Relaxed point defects in Zr2ON2 (C2/m)

Each is one defect in a periodic cell, named by the atoms that it adds and removes. Nearby atoms may have rearranged, and its site needn't be the most stable one. Unless it was free, the lattice is the bulk crystal's, which may come from another functional.

Cr in place of one Zr atom (CrN30O15Zr29, charge +2), loosely relaxed in r2SCAN:
75
Lattice="5.3525 1.648 8.1054 1.4865 6.5918 -8.0992 -6.839 8.2398 -0.0062" pbc="T T T"
Zr -2.931 11.566 -6.956
Zr 0.786 8.25 -6.576
N -4.096 13.096 -5.754
N 0.518 6.589 -5.375
N 0.481 9.899 -5.347
O -1.932 8.241 -4.967
O -1.941 11.525 -5.011
Zr 2.622 6.592 -4.412
Zr -4.318 11.534 -4.223
Zr -1.015 6.59 -3.899
Zr -1.04 9.895 -3.88
Zr -1.07 13.194 -3.891
O 3.461 8.246 -3.091
O -3.392 13.175 -3.102
O -3.401 9.884 -3.009
N 0.965 3.279 -2.76
N 1.031 6.593 -2.845
N 0.982 9.906 -2.789
N -1.299 14.824 -2.394
N -1.29 4.975 -2.298
N -1.271 8.229 -2.272
N -1.301 11.522 -2.303
Zr 0.753 4.969 -1.594
Zr 0.786 8.222 -1.6
Zr 0.724 11.549 -1.553
Zr -6.219 9.876 -1.549
Zr -2.348 6.566 -1.127
Zr 4.396 8.244 -1.055
Zr -2.351 9.921 -1.114
Zr -2.539 13.161 -1.108
N 2.378 4.924 -0.252
N -4.421 6.877 -0.151
N 2.398 8.244 -0.222
N -4.413 9.612 -0.162
N 2.374 11.561 -0.232
O -0.084 6.598 -0.055
O 6.592 8.239 -0.143
O 0.1 3.241 0.034
O -0.098 9.887 -0.027
O 0.094 13.233 0.03
N 4.42 6.542 0.244
N -2.47 4.991 0.268
N 4.412 9.937 0.266
N -2.465 11.498 0.261
N -2.379 8.241 0.356
Cr -4.007 8.247 0.803
Zr 2.422 3.277 1.133
Zr 2.517 6.571 1.089
Zr 2.507 9.911 1.098
Zr -0.71 4.955 1.534
Zr 6.121 6.566 1.541
Zr -0.558 8.249 1.573
Zr -0.733 11.521 1.557
N 1.277 1.715 2.334
N 1.306 4.945 2.332
N 1.343 8.248 2.392
N 1.299 11.541 2.359
N -0.961 6.6 2.768
N -0.968 9.871 2.779
N -1.018 13.164 2.777
O -3.456 8.227 2.968
O 3.407 3.304 3.067
O 3.429 6.601 3.109
Zr 1.054 3.292 3.868
Zr 1.071 6.588 3.885
Zr 1.077 9.905 3.906
Zr -2.578 9.882 4.207
Zr 4.286 4.94 4.254
O 1.944 4.956 5.035
O 1.931 8.234 5.097
N -0.508 6.611 5.333
N -0.511 9.896 5.329
N 4.049 3.302 5.752
Zr -0.857 8.266 6.544
Zr 2.819 4.972 7.034

Cr in place of one Zr atom (CrN30O15Zr29, atomic moments summing to 1.8 μB), loosely relaxed in r2SCAN:
75
Lattice="5.3525 1.648 8.1054 1.4865 6.5918 -8.0992 -6.839 8.2398 -0.0062" pbc="T T T"
Zr -2.836 11.497 -7.029
Zr 0.724 8.279 -6.634
N -4.135 13.407 -5.622
N 0.361 6.599 -5.415
N 0.472 9.865 -5.351
O -2.044 8.25 -5.009
O -1.991 11.571 -5.003
Cr 2.097 6.616 -4.553
Zr -4.262 11.613 -4.205
Zr -1.145 6.599 -3.884
Zr -1.064 9.889 -3.865
Zr -1.019 13.176 -3.836
N 1.029 6.639 -2.953
O 3.564 8.375 -3.019
O -3.45 9.909 -3.044
O -3.403 13.041 -2.957
N 0.982 3.3 -2.804
N 0.999 9.879 -2.784
N -1.296 8.249 -2.357
N -1.282 14.806 -2.352
N -1.252 4.957 -2.337
N -1.259 11.496 -2.329
Zr 0.807 5.003 -1.666
Zr 0.708 8.236 -1.569
Zr -6.081 9.901 -1.562
Zr 0.728 11.521 -1.557
Zr -2.459 6.582 -1.068
Zr 4.379 8.243 -1.075
Zr -2.479 9.886 -1.079
Zr -2.476 13.168 -1.1
N 2.388 4.908 -0.266
N 2.389 8.228 -0.288
N 2.421 11.562 -0.279
N -4.437 6.606 -0.178
N -4.441 9.859 -0.172
O 0.038 6.533 -0.076
O 6.716 8.222 -0.067
O -0.009 3.214 0.016
O 0.061 9.911 0.017
O -0.006 13.226 0.014
N -2.358 8.236 0.219
N -2.391 4.934 0.271
N 4.375 6.576 0.274
N 4.368 9.892 0.28
N -2.397 11.527 0.266
Zr 2.421 6.589 1.047
Zr 2.388 9.88 1.041
Zr 2.513 3.321 1.082
Zr -4.297 8.235 1.179
Zr -0.64 4.914 1.516
Zr 6.079 6.578 1.477
Zr -0.683 11.571 1.556
Zr -0.868 8.256 1.695
N 1.33 4.89 2.331
N 1.222 8.235 2.336
N 1.314 11.585 2.322
N 1.217 1.45 2.472
N -0.93 6.486 2.802
N -0.934 9.984 2.828
N -1.007 13.227 2.753
O -2.987 8.236 2.893
O 3.398 3.265 3.088
O 3.323 6.598 3.1
Zr 1.07 6.57 3.835
Zr 1.067 9.913 3.842
Zr 1.113 3.224 3.917
Zr 4.29 4.946 4.258
Zr -2.534 9.887 4.286
O 1.975 4.921 5.024
O 1.947 8.232 5.051
N -0.485 6.594 5.337
N -0.486 9.88 5.344
N 4.117 3.34 5.797
Zr -0.751 8.249 6.563
Zr 2.905 4.939 7.024

Cr in place of one Zr atom (CrN30O15Zr29, charge -2, atomic moments summing to 3.4 μB), loosely relaxed in r2SCAN:
75
Lattice="5.3525 1.648 8.1054 1.4865 6.5918 -8.0992 -6.839 8.2398 -0.0062" pbc="T T T"
Zr -2.91 11.542 -7.053
Zr 0.764 8.251 -6.553
N -4.064 13.181 -5.779
N 0.491 6.585 -5.328
N 0.488 9.895 -5.327
O -1.966 8.228 -5.018
O -1.971 11.538 -5.035
Zr 2.548 6.602 -4.261
Zr -4.292 11.517 -4.266
Zr -1.028 13.192 -3.872
Zr -1.084 6.583 -3.845
Zr -1.074 9.905 -3.849
O 3.452 8.252 -3.084
O -3.377 9.891 -3.102
O -3.438 13.178 -3.078
N 0.991 3.283 -2.79
N 0.98 6.624 -2.773
N 0.98 9.864 -2.769
N -1.291 4.932 -2.338
N -1.321 8.237 -2.311
N -1.293 11.549 -2.334
N -1.291 14.827 -2.329
Zr 0.729 4.96 -1.575
Zr -6.12 9.888 -1.551
Zr 0.721 11.532 -1.568
Zr 0.663 8.243 -1.494
Zr 4.392 8.245 -1.064
Zr -2.483 13.18 -1.097
Zr -2.42 6.608 -1.018
Zr -2.424 9.877 -1.029
N 2.407 4.94 -0.289
N -4.392 6.642 -0.266
N 2.401 8.241 -0.272
N -4.396 9.847 -0.277
N 2.411 11.54 -0.288
O -0.018 6.486 -0.07
O 6.735 8.252 -0.05
O -0.009 10.005 -0.066
O 0.049 3.243 -0.001
O 0.065 13.244 0.005
N -2.42 4.926 0.274
N 4.413 6.578 0.273
N 4.409 9.902 0.284
N -2.42 11.555 0.276
N -2.306 8.25 0.371
Zr 2.441 3.295 1.065
Zr 2.458 6.588 1.073
Zr -4.258 8.245 1.11
Zr 2.453 9.889 1.071
Zr -0.731 5.02 1.564
Zr 6.119 6.561 1.553
Cr -0.637 8.23 1.589
Zr -0.737 11.426 1.569
N 1.289 1.649 2.322
N 1.292 4.951 2.302
N 1.259 8.24 2.329
N 1.286 11.519 2.315
N -0.989 6.658 2.751
N -0.994 9.799 2.762
N -0.995 13.162 2.76
O 3.385 3.291 3.07
O 3.392 6.596 3.073
O -3.498 8.233 3.145
Zr 1.046 3.309 3.848
Zr 1.035 6.611 3.824
Zr 1.047 9.863 3.837
Zr 4.297 4.92 4.249
Zr -2.533 9.879 4.238
O 1.942 4.941 5.004
O 1.968 8.237 5.02
N -0.489 6.623 5.325
N -0.489 9.889 5.334
N 4.053 3.303 5.78
Zr -0.768 8.248 6.563
Zr 2.876 4.943 7.011

Cr in place of one Zr atom (CrN30O15Zr29, charge -4, atomic moments summing to 3.4 μB), loosely relaxed in r2SCAN:
75
Lattice="5.3525 1.648 8.1054 1.4865 6.5918 -8.0992 -6.839 8.2398 -0.0062" pbc="T T T"
Zr -2.877 11.536 -7.035
Zr 0.801 8.231 -6.575
N -4.01 13.206 -5.84
N 0.378 6.589 -5.365
N 0.474 9.85 -5.325
O -2.047 8.246 -4.993
O -1.953 11.535 -4.998
Cr 2.16 6.56 -4.339
Zr -4.27 11.633 -4.265
Zr -1.115 6.596 -3.837
Zr -1.062 9.87 -3.841
Zr -1.039 13.173 -3.825
O 3.571 8.322 -3.07
O -3.404 9.922 -3.101
O -3.302 13.115 -3.074
N 0.999 3.32 -2.794
N 0.882 6.613 -2.796
N 1 9.856 -2.778
N -1.336 4.925 -2.277
N -1.357 8.264 -2.281
N -1.28 11.505 -2.277
N -1.285 14.827 -2.301
Zr 0.699 4.969 -1.576
Zr -6.103 9.903 -1.561
Zr 0.725 11.517 -1.557
Zr 0.666 8.225 -1.529
Zr -2.47 6.596 -1.074
Zr 4.379 8.25 -1.07
Zr -2.489 9.881 -1.092
Zr -2.475 13.181 -1.097
N 2.404 4.935 -0.321
N -4.421 6.615 -0.288
N 2.407 8.231 -0.335
N -4.429 9.875 -0.285
N 2.425 11.549 -0.308
O -0.015 3.293 -0.008
O 0 6.583 0.002
O 6.775 8.238 -0.034
O 0.053 9.899 0.043
O 0.006 13.188 -0.01
N -2.41 4.95 0.318
N 4.405 6.581 0.302
N -2.399 8.247 0.279
N 4.4 9.889 0.319
N -2.41 11.536 0.289
Zr 2.475 3.296 1.068
Zr 2.428 6.598 1.057
Zr 2.403 9.875 1.056
Zr -4.354 8.245 1.212
Zr -0.68 4.902 1.544
Zr 6.149 6.598 1.523
Zr -0.686 11.567 1.538
Zr -0.834 8.241 1.652
N 1.342 1.638 2.271
N 1.33 4.901 2.27
N 1.262 8.231 2.261
N 1.321 11.583 2.275
N -0.945 6.513 2.81
N -0.946 9.962 2.807
N -1.011 13.217 2.761
O -3.082 8.236 2.949
O 3.415 3.299 3.096
O 3.318 6.585 3.112
Zr 1.061 6.576 3.826
Zr 1.059 9.904 3.826
Zr 1.093 3.197 3.859
Zr 4.292 4.953 4.262
Zr -2.537 9.89 4.276
O 1.972 4.911 5.004
O 1.963 8.238 5.006
N -0.478 6.577 5.33
N -0.483 9.9 5.327
N 4.08 3.331 5.83
Zr -0.75 8.243 6.551
Zr 2.898 4.947 7.028

Cr in place of one Zr atom (CrN30O15Zr29, charge -3, atomic moments summing to 2.7 μB), loosely relaxed in r2SCAN:
75
Lattice="5.3525 1.648 8.1054 1.4865 6.5918 -8.0992 -6.839 8.2398 -0.0062" pbc="T T T"
Zr -2.881 11.531 -7.04
Zr 0.785 8.23 -6.57
N -3.999 13.142 -5.857
N 0.394 6.62 -5.35
N 0.497 9.867 -5.32
O -2.022 8.248 -4.999
O -1.932 11.521 -4.999
Cr 2.184 6.909 -4.281
Zr -4.249 11.654 -4.248
Zr -1.104 6.579 -3.837
Zr -1.065 9.872 -3.838
Zr -1.076 13.176 -3.829
O 3.509 8.225 -3.144
O -3.407 9.916 -3.097
O -3.286 13.082 -3.057
N 0.976 3.3 -2.796
N 0.903 6.596 -2.795
N 0.992 9.864 -2.768
N -1.34 4.93 -2.285
N -1.342 8.254 -2.309
N -1.263 11.496 -2.302
N -1.288 14.822 -2.318
Zr 0.712 4.954 -1.579
Zr -6.103 9.89 -1.57
Zr 0.735 11.523 -1.56
Zr 0.663 8.224 -1.53
Zr -2.474 6.58 -1.064
Zr 4.365 8.231 -1.081
Zr -2.492 9.881 -1.066
Zr -2.466 13.176 -1.073
N 2.407 4.943 -0.318
N -4.422 6.598 -0.298
N 2.406 8.226 -0.315
N -4.433 9.877 -0.302
N 2.43 11.521 -0.298
O -0.04 3.307 -0.036
O -0.02 6.588 0.007
O 0.014 9.883 0.027
O 0.003 13.172 -0.022
N -2.412 4.948 0.315
N 4.428 6.586 0.299
N -2.418 8.24 0.27
N 4.412 9.866 0.311
N -2.413 11.528 0.291
Zr 2.449 9.875 1.046
Zr 2.462 3.289 1.082
Zr 2.456 6.58 1.059
Zr -4.379 8.231 1.185
Zr -0.699 4.918 1.547
Zr 6.171 6.622 1.568
Zr -0.689 11.573 1.552
Zr -0.843 8.241 1.653
N 1.346 1.654 2.246
N 1.33 4.917 2.277
N 1.251 8.238 2.304
N 1.314 11.563 2.303
N -0.945 6.519 2.815
N -0.948 9.958 2.806
N -0.998 13.226 2.77
O -3.086 8.23 2.942
O 3.414 3.296 3.099
O 3.334 6.581 3.104
Zr 1.072 6.566 3.83
Zr 1.074 9.917 3.826
Zr 1.068 3.24 3.861
Zr 4.287 4.947 4.252
Zr -2.562 9.889 4.259
O 1.962 4.917 5.007
O 1.949 8.238 5
N -0.484 6.591 5.328
N -0.492 9.888 5.324
N 4.045 3.286 5.821
Zr -0.753 8.236 6.546
Zr 2.924 4.933 7.024
O 5.342 1.656 8.101

Cr in place of one Zr atom (CrN30O15Zr29, charge -1, atomic moments summing to 2.7 μB), loosely relaxed in r2SCAN:
75
Lattice="5.3525 1.648 8.1054 1.4865 6.5918 -8.0992 -6.839 8.2398 -0.0062" pbc="T T T"
Zr -2.916 11.542 -7.053
Zr 0.755 8.265 -6.537
N -4.063 13.174 -5.777
N 0.497 6.584 -5.325
N 0.487 9.923 -5.319
O -1.946 8.226 -5.024
O -1.955 11.545 -5.028
Zr 2.543 6.6 -4.258
Zr -4.288 11.518 -4.261
Zr -1.038 13.205 -3.878
Zr -1.069 6.587 -3.842
Zr -1.086 9.893 -3.843
O 3.452 8.249 -3.081
O -3.381 9.882 -3.103
O -3.437 13.178 -3.076
N 0.991 3.286 -2.783
N 0.979 6.614 -2.769
N 0.979 9.877 -2.767
N -1.288 4.934 -2.333
N -1.314 8.238 -2.313
N -1.292 11.545 -2.338
N -1.284 14.823 -2.333
Zr 0.725 4.946 -1.566
Zr 0.712 11.538 -1.563
Zr 0.682 8.242 -1.507
Zr -6.128 9.884 -1.547
Zr 4.398 8.24 -1.063
Zr -2.489 13.18 -1.099
Zr -2.418 6.611 -1.016
Zr -2.431 9.871 -1.024
N 2.402 4.947 -0.271
N -4.397 6.638 -0.271
N 2.411 8.237 -0.272
N -4.401 9.849 -0.274
N 2.401 11.533 -0.279
O 6.748 8.242 -0.054
O 0.056 3.257 0.008
O -0.04 6.539 -0.037
O -0.024 9.939 -0.023
O 0.073 13.235 0.003
N -2.425 4.925 0.272
N 4.424 6.574 0.271
N 4.42 9.902 0.272
N -2.418 11.553 0.268
N -2.32 8.245 0.374
Zr 2.442 3.292 1.058
Zr 2.475 6.595 1.077
Zr -4.275 8.242 1.108
Zr 2.465 9.883 1.075
Cr -0.613 8.238 1.526
Zr -0.735 5.033 1.56
Zr 6.122 6.557 1.558
Zr -0.736 11.425 1.565
N 1.281 1.662 2.329
N 1.282 4.961 2.328
N 1.266 8.24 2.314
N 1.285 11.511 2.324
N -0.995 6.698 2.727
N -1 9.767 2.735
N -0.991 13.141 2.77
O 3.401 3.289 3.07
O 3.401 6.599 3.082
O -3.509 8.237 3.143
Zr 1.045 6.628 3.822
Zr 1.05 9.859 3.835
Zr 1.053 3.306 3.852
Zr -2.538 9.867 4.228
Zr 4.289 4.931 4.253
O 1.942 4.946 5.008
O 1.954 8.24 5.021
N -0.501 6.598 5.305
N -0.504 9.898 5.307
N 4.059 3.304 5.764
Zr -0.755 8.247 6.55
Zr 2.863 4.946 7.016

Cr in place of one Zr atom (CrN30O15Zr29, charge +1, atomic moments summing to 0.9 μB), loosely relaxed in r2SCAN:
75
Lattice="5.3525 1.648 8.1054 1.4865 6.5918 -8.0992 -6.839 8.2398 -0.0062" pbc="T T T"
Zr -2.811 11.461 -7.042
Zr 0.717 8.323 -6.672
N -4.178 13.499 -5.501
N 0.354 6.604 -5.438
N 0.465 9.877 -5.359
O -2.034 8.243 -5.011
O -2.018 11.601 -5.012
Cr 2.007 6.613 -4.634
Zr -4.265 11.576 -4.164
Zr -1.163 6.596 -3.872
Zr -1.067 9.89 -3.87
Zr -1.014 13.177 -3.835
N 1.042 6.641 -2.995
O 3.562 8.39 -3.01
O -3.454 9.903 -3.034
O -3.403 13 -2.934
N 0.975 3.29 -2.798
N 0.995 9.879 -2.792
N -1.292 8.248 -2.359
N -1.24 4.956 -2.341
N -1.255 11.493 -2.331
N -1.277 14.804 -2.343
Zr 0.823 5.005 -1.68
Zr 0.712 8.243 -1.575
Zr -6.079 9.888 -1.56
Zr 0.727 11.515 -1.56
Zr -2.457 6.582 -1.061
Zr 4.373 8.244 -1.083
Zr -2.466 9.888 -1.074
Zr -2.474 13.164 -1.107
N 2.392 4.915 -0.269
N 2.387 8.22 -0.295
N 2.424 11.549 -0.289
N -4.436 9.865 -0.161
O 0.047 6.53 -0.082
N -4.445 6.605 -0.128
O 6.729 8.215 -0.058
O 0.004 3.207 0.021
O 0.066 9.904 0.013
O 0.004 13.243 0.031
N -2.355 8.236 0.218
N -2.381 4.925 0.257
N 4.371 6.576 0.291
N 4.365 9.888 0.275
N -2.386 11.533 0.265
Zr 2.383 9.87 1.038
Zr 2.524 3.339 1.077
Zr 2.404 6.593 1.052
Zr -4.279 8.259 1.178
Zr 6.061 6.564 1.421
Zr -0.633 4.931 1.512
Zr -0.676 11.567 1.564
Zr -0.863 8.258 1.692
N 1.333 4.897 2.328
N 1.226 8.233 2.339
N 1.32 11.572 2.327
N 1.185 1.436 2.501
N -0.986 13.24 2.747
N -0.929 6.491 2.803
N -0.935 9.979 2.832
O -2.997 8.232 2.898
O 3.397 3.258 3.082
O 3.333 6.6 3.103
Zr 1.071 6.565 3.841
Zr 1.067 9.905 3.843
Zr 1.11 3.23 3.923
Zr 4.298 4.943 4.245
Zr -2.537 9.887 4.286
O 1.98 4.92 5.019
O 1.949 8.229 5.06
N -0.48 6.591 5.341
N -0.482 9.873 5.346
N 4.121 3.337 5.8
Zr -0.739 8.244 6.563
Zr 2.906 4.935 7.006
